Relaxed surfaces of PrIr2Si2 (P4/nmm)

Miller indices refer to the conventional cell with roughly a = 4.2 Å, c = 9.9 Å. A slab's termination, or an adsorbate's site, needn't be the most stable one. Unless it was free, the lattice is the bulk crystal's, which may come from another functional.

A (001) slab (16 Ir, 8 Pr and 16 Si atoms), relaxed in r2SCAN with the first 22 atoms held:
40
Lattice="5.9169 0 0 0 5.9169 0 0 0 35.3551" pbc="T T F"
Pr 4.438 0 12.618
Pr 1.479 2.958 12.618
Si 1.479 0 13.877
Si 4.438 2.958 13.877
Ir 0 1.479 15.148
Ir 2.958 1.479 15.148
Ir 0 4.438 15.148
Ir 2.958 4.438 15.148
Si 4.438 0 16.419
Si 1.479 2.958 16.419
Pr 1.479 0 17.678
Pr 4.438 2.958 17.678
Ir 4.438 0 18.85
Ir 1.479 2.958 18.85
Si 0 1.479 20.097
Si 2.958 1.479 20.097
Si 0 4.438 20.097
Si 2.958 4.438 20.097
Ir 1.479 0 21.344
Ir 4.438 2.958 21.344
Pr 4.438 0 22.516
Pr 1.479 2.958 22.516
Pr 1.479 0 7.97
Ir 4.438 0 8.999
Ir 1.479 2.958 8.999
Si 3.03 1.551 10.126
Si 5.845 1.551 10.126
Si 3.03 4.366 10.126
Si 5.845 4.366 10.126
Ir 1.479 0 11.337
Ir 4.438 2.958 11.485
Si 1.479 0 23.733
Si 4.438 2.958 23.804
Ir 0.019 1.46 25.07
Ir 2.939 1.46 25.07
Ir 0.019 4.457 25.07
Ir 2.939 4.457 25.07
Si 4.438 0 26.271
Si 1.479 2.958 26.271
Pr 4.438 2.958 27.262

A (001) slab (8 Ir, 4 Pr and 8 Si atoms), relaxed in r2SCAN with the first 10 atoms held:
20
Lattice="4.1839 0 0 0 4.1839 0 0 0 34.0967" pbc="T T F"
Pr 3.138 3.138 12.618
Si 1.046 1.046 13.877
Ir 3.138 1.046 15.148
Ir 1.046 3.138 15.148
Si 3.138 3.138 16.419
Pr 1.046 1.046 17.678
Ir 3.138 3.138 18.85
Si 3.138 1.046 20.097
Si 1.046 3.138 20.097
Ir 1.046 1.046 21.344
Pr 1.046 1.046 7.906
Ir 3.138 3.138 8.959
Si 3.138 1.046 10.187
Si 1.046 3.138 10.187
Ir 1.046 1.046 11.421
Pr 3.138 3.138 22.548
Si 1.046 1.046 23.811
Ir 3.138 1.046 25.04
Ir 1.046 3.138 25.04
Si 3.138 3.138 26.153

A (103) slab (16 Ir, 8 Pr and 16 Si atoms), relaxed in r2SCAN:
40
Lattice="4.1839 0 0 0 15.9845 0 0 0 24.6272" pbc="T T F"
Si 1.046 7.312 7.851
Ir 1.046 4.952 8.051
Si 3.138 12.787 8.241
Ir 3.138 15.146 8.153
Pr 1.046 10.353 8.38
Pr 3.138 2.397 8.474
Ir 3.138 8.059 8.661
Si 1.046 15.959 8.809
Si 3.138 5.579 8.987
Ir 1.046 13.457 9.171
Si 1.046 3.989 10.231
Ir 3.138 11.841 10.455
Ir 1.046 1.584 10.659
Si 3.138 9.432 10.656
Pr 1.046 7.054 10.988
Pr 3.138 15.102 11.098
Ir 3.138 4.672 11.241
Si 1.046 12.66 11.427
Si 3.138 2.244 11.7
Ir 1.046 10.219 11.669
Si 1.046 0.599 12.927
Ir 3.138 8.609 12.958
Si 3.138 6.168 13.2
Ir 1.046 14.156 13.386
Pr 1.046 3.726 13.529
Pr 3.138 11.774 13.639
Ir 3.138 1.259 13.968
Si 1.046 9.396 13.972
Ir 1.046 6.987 14.173
Si 3.138 14.839 14.396
Ir 3.138 5.37 15.457
Si 1.046 13.249 15.64
Si 3.138 2.869 15.818
Ir 1.046 10.768 15.966
Pr 1.046 0.446 16.153
Pr 3.138 8.475 16.247
Si 1.046 6.04 16.386
Ir 1.046 3.682 16.474
Ir 3.138 13.875 16.576
Si 3.138 11.516 16.776

A (112) slab (20 Ir, 10 Pr and 20 Si atoms), relaxed in r2SCAN:
50
Lattice="5.9169 0 0 0 11.5313 0 0 0 26.9766" pbc="T T F"
Ir 0 3.284 7.946
Si 0 8.787 7.883
Pr 2.958 4.348 8.338
Pr 2.958 9.894 8.324
Si 1.303 1.38 8.389
Si 4.614 1.38 8.389
Ir 1.463 7.114 8.619
Ir 4.454 7.114 8.619
Ir 0 10.998 8.822
Si 0 5.329 9.136
Ir 2.958 1.668 10.055
Si 2.958 7.397 10.419
Si 1.459 11.331 10.768
Si 4.458 11.331 10.768
Pr 0 2.649 10.93
Ir 1.496 5.492 11.043
Ir 4.421 5.492 11.043
Pr 0 8.458 11.005
Ir 2.958 9.553 11.536
Si 2.958 3.635 11.567
Ir 0 11.511 12.73
Si 0 5.82 12.945
Pr 2.958 0.981 13.339
Ir 1.484 3.941 13.488
Ir 4.433 3.941 13.488
Si 1.485 9.707 13.488
Si 4.431 9.707 13.488
Pr 2.958 6.901 13.638
Si 0 2.062 14.032
Ir 0 7.902 14.246
Si 2.958 4.247 15.41
Ir 2.958 9.861 15.441
Ir 1.496 2.39 15.933
Ir 4.421 2.39 15.933
Pr 0 5.234 16.047
Pr 0 10.956 15.971
Si 1.459 8.082 16.209
Si 4.458 8.082 16.209
Si 2.958 0.486 16.558
Ir 2.958 6.214 16.922
Si 0 2.554 17.841
Ir 0 8.415 18.155
Ir 1.463 0.769 18.357
Ir 4.454 0.769 18.357
Pr 2.958 3.534 18.638
Si 1.303 6.503 18.587
Si 4.614 6.503 18.587
Pr 2.958 9.52 18.652
Ir 0 4.599 19.031
Si 0 10.627 19.093

A (100) slab (12 Ir, 6 Pr and 12 Si atoms), relaxed in r2SCAN:
30
Lattice="4.1839 0 0 0 9.8975 0 0 0 26.0196" pbc="T T F"
Ir 3.138 3.613 7.68
Si 1.046 4.801 7.71
Si 3.138 1.144 7.781
Pr 3.138 7.593 7.83
Ir 1.046 0.069 8.05
Si 3.138 4.907 9.719
Ir 1.046 6.19 9.702
Pr 1.046 2.515 9.854
Si 1.046 8.627 9.973
Ir 3.138 9.862 9.988
Ir 3.138 3.774 11.903
Si 1.046 4.994 11.892
Ir 1.046 0.023 12.001
Si 3.138 1.312 12.001
Pr 3.138 7.293 11.976
Pr 1.046 2.604 14.044
Si 1.046 8.586 14.018
Ir 3.138 9.875 14.019
Si 3.138 4.903 14.127
Ir 1.046 6.124 14.116
Ir 1.046 0.035 16.031
Si 3.138 1.27 16.047
Pr 3.138 7.382 16.166
Ir 3.138 3.708 16.318
Si 1.046 4.991 16.3
Ir 3.138 9.829 17.969
Pr 1.046 2.304 18.189
Si 1.046 8.753 18.238
Si 3.138 5.097 18.309
Ir 1.046 6.285 18.34

A (101) slab (12 Ir, 6 Pr and 12 Si atoms), relaxed in r2SCAN:
30
Lattice="4.1839 0 0 0 10.7455 0 0 0 27.1641" pbc="T T F"
Pr 1.046 6.751 8.005
Si 1.046 3.526 8.799
Ir 3.138 4.643 9.125
Ir 3.138 8.719 9.056
Si 1.046 9.845 9.163
Ir 1.046 1.442 10.021
Si 3.138 6.737 10.314
Si 3.138 2.563 10.57
Ir 1.046 7.861 10.803
Pr 1.046 4.744 11.647
Pr 3.138 10.26 11.668
Si 1.046 1.68 12.496
Ir 3.138 7.089 12.674
Ir 3.138 2.787 13.028
Si 1.046 8.291 13.172
Si 3.138 5.055 13.992
Ir 1.046 10.559 14.136
Ir 1.046 6.257 14.49
Si 3.138 0.92 14.668
Pr 1.046 3.086 15.497
Pr 3.138 8.602 15.517
Ir 3.138 5.485 16.361
Si 1.046 0.037 16.594
Si 1.046 6.609 16.851
Ir 3.138 1.158 17.143
Si 3.138 3.501 18.002
Ir 1.046 8.703 18.039
Ir 1.046 4.627 18.108
Si 3.138 9.82 18.365
Pr 3.138 6.594 19.16

A (104) slab (20 Ir, 10 Pr and 20 Si atoms), relaxed in r2SCAN with the first 15 atoms held:
50
Lattice="4.1839 0 0 0 19.4431 0 0 0 26.2469" pbc="T T F"
Pr 1.046 11.49 12.021
Si 3.138 13.931 12.04
Si 3.138 6.657 12.069
Ir 3.138 9.093 12.078
Ir 3.138 16.379 12.069
Ir 1.046 2.421 13.125
Si 1.046 4.857 13.134
Ir 1.046 14.578 13.134
Pr 3.138 0.024 13.181
Si 1.046 17.026 13.163
Si 3.138 3.056 14.199
Ir 3.138 5.491 14.207
Pr 1.046 7.889 14.151
Si 3.138 10.33 14.169
Ir 3.138 12.778 14.199
Si 3.138 1.718 7.995
Ir 3.138 4.057 8.086
Ir 1.046 2.246 8.936
Si 1.046 4.72 8.93
Pr 3.138 7.194 8.949
Ir 1.046 9.792 8.926
Si 1.046 12.161 8.973
Si 3.138 10.271 9.931
Ir 3.138 12.798 9.887
Pr 1.046 15.105 9.88
Ir 3.138 0.479 9.996
Si 3.138 17.565 9.985
Ir 1.046 6.093 10.976
Si 1.046 8.526 10.953
Ir 1.046 18.146 11.018
Si 1.046 1.148 11.054
Pr 3.138 3.631 11.057
Ir 1.046 11.033 15.218
Si 1.046 1.259 15.254
Si 1.046 13.44 15.307
Pr 3.138 15.846 15.25
Ir 1.046 18.248 15.318
Pr 1.046 4.312 16.237
Ir 3.138 1.782 16.32
Si 3.138 6.766 16.302
Ir 3.138 9.277 16.307
Si 3.138 18.805 16.373
Ir 1.046 7.474 17.09
Si 1.046 9.827 17.31
Ir 1.046 14.551 17.437
Si 1.046 17.01 17.434
Pr 3.138 12.254 17.467
Pr 1.046 0.551 18.279
Si 3.138 15.217 18.325
Ir 3.138 17.602 18.421

A (102) slab (16 Ir, 8 Pr and 16 Si atoms), relaxed in r2SCAN with the first 13 atoms held:
40
Lattice="4.1839 0 0 0 12.9607 0 0 0 28.3401" pbc="T T F"
Pr 1.046 4.951 12.537
Si 1.046 1.753 12.573
Ir 1.046 8.234 12.573
Ir 3.138 2.706 13.378
Ir 1.046 12.411 13.365
Si 3.138 0.403 14.17
Ir 3.138 6.883 14.17
Pr 3.138 10.165 14.206
Si 3.138 4.562 14.947
Si 1.046 7.854 14.991
Pr 1.046 2.25 15.732
Ir 1.046 5.532 15.768
Si 1.046 12.013 15.768
Pr 3.138 2.578 8.016
Ir 3.138 12.367 8.13
Si 1.046 0.309 8.616
Si 3.138 10.058 8.69
Si 1.046 4.588 9.328
Pr 1.046 7.678 9.36
Ir 1.046 10.895 9.459
Ir 1.046 2.286 10.133
Ir 3.138 5.481 10.051
Si 3.138 3.176 11.021
Ir 3.138 9.552 11.044
Pr 3.138 12.929 11.014
Si 3.138 7.234 11.751
Si 1.046 10.551 11.826
Ir 1.046 9.692 16.64
Ir 3.138 12.862 16.644
Ir 3.138 4.235 17.334
Pr 3.138 7.411 17.342
Si 3.138 10.575 17.483
Si 3.138 1.85 18.149
Si 1.046 5.09 18.175
Ir 1.046 2.777 18.655
Pr 1.046 12.5 18.914
Si 1.046 9.252 19.011
Ir 1.046 6.954 19.707
Ir 3.138 10.06 19.815
Si 3.138 7.761 20.407

A (201) slab (24 Ir, 12 Pr and 24 Si atoms), relaxed in r2SCAN:
60
Lattice="4.1839 0 0 0 20.2324 0 0 0 27.8403" pbc="T T F"
Si 1.046 4.393 7.92
Ir 3.138 5.561 8.051
Pr 1.046 17.052 8.417
Si 3.138 7.971 8.541
Si 1.046 0.068 8.968
Ir 1.046 8.903 9.042
Ir 3.138 19.179 9.086
Pr 3.138 11.29 9.3
Ir 1.046 2.555 9.411
Si 3.138 3.81 9.728
Si 1.046 14.023 9.693
Ir 3.138 15.17 9.874
Pr 1.046 6.177 10.382
Si 3.138 17.469 10.696
Ir 3.138 8.633 10.973
Ir 1.046 18.675 10.967
Si 1.046 9.854 11.192
Pr 3.138 0.975 11.361
Ir 1.046 12.3 11.411
Si 1.046 3.284 11.765
Si 3.138 13.489 11.788
Ir 3.138 4.487 12.069
Pr 1.046 15.779 12.347
Si 3.138 6.895 12.667
Ir 1.046 8.158 12.924
Ir 3.138 18.297 12.942
Si 1.046 19.566 13.21
Pr 3.138 10.71 13.428
Ir 1.046 1.734 13.691
Si 1.046 12.977 13.838
Si 3.138 2.93 14.002
Ir 3.138 14.172 14.149
Pr 1.046 5.197 14.412
Si 3.138 16.573 14.631
Ir 3.138 7.748 14.916
Ir 1.046 17.842 14.898
Si 1.046 9.011 15.173
Pr 3.138 0.127 15.493
Ir 1.046 11.42 15.771
Si 1.046 2.417 16.052
Si 3.138 12.622 16.076
Ir 3.138 3.606 16.429
Pr 1.046 14.932 16.479
Si 3.138 6.053 16.648
Ir 1.046 7.274 16.868
Ir 3.138 17.464 16.873
Si 1.046 18.67 17.145
Pr 3.138 9.73 17.458
Ir 1.046 0.736 17.966
Si 3.138 1.883 18.148
Si 1.046 12.096 18.112
Ir 3.138 13.352 18.43
Pr 1.046 4.616 18.54
Ir 3.138 7.003 18.798
Ir 1.046 16.96 18.754
Si 3.138 15.839 18.872
Si 1.046 7.935 19.299
Pr 3.138 19.087 19.423
Ir 1.046 10.345 19.789
Si 3.138 11.513 19.92
